Relaxed crystal structures

Mn5Al (Cmmm), relaxed in r2SCAN:
{"group": "Cmmm", "cell": {"a": 3.87, "b": 11.063, "c": 3.867}, "sites": [["Mn", "2a", 0, 0, 0], ["Mn", "4i", 0, 0.334, 0], ["Mn", "4j", 0, 0.1692, 0.5], ["Al", "2c", 0.5, 0, 0.5]]}

Mn5Al (Cmmm), no spin, relaxed in r2SCAN:
{"group": "Cmmm", "cell": {"a": 3.92, "b": 8.456, "c": 3.942}, "sites": [["Mn", "2a", 0, 0, 0], ["Mn", "4i", 0, 0.3299, 0], ["Mn", "4j", 0, 0.176, 0.5], ["Al", "2c", 0.5, 0, 0.5]]}

Mn2Al13 (P-1), relaxed in r2SCAN:
{"group": "P-1", "cell": {"a": 4.904, "b": 6.895, "c": 7.454, "alpha": 73.02, "beta": 88.75, "gamma": 76.1}, "sites": [["Mn", "2i", 0.1771, 0.3201, 0.9459], ["Al", "1a", 0, 0, 0], ["Al", "2i", 0.0292, 0.7169, 0.3533], ["Al", "2i", 0.1651, 0.3323, 0.2803], ["Al", "2i", 0.2807, 0.9121, 0.5468], ["Al", "2i", 0.3167, 0.6705, 0.9355], ["Al", "2i", 0.4018, 0.4756, 0.6631], ["Al", "2i", 0.4822, 0.9668, 0.1871]]}

MnAl4 (I4/m), relaxed in r2SCAN:
{"group": "I4/m", "cell": {"a": 6.231, "c": 3.821}, "sites": [["Mn", "2a", 0, 0, 0], ["Al", "8h", 0.2028, 0.3953, 0]]}
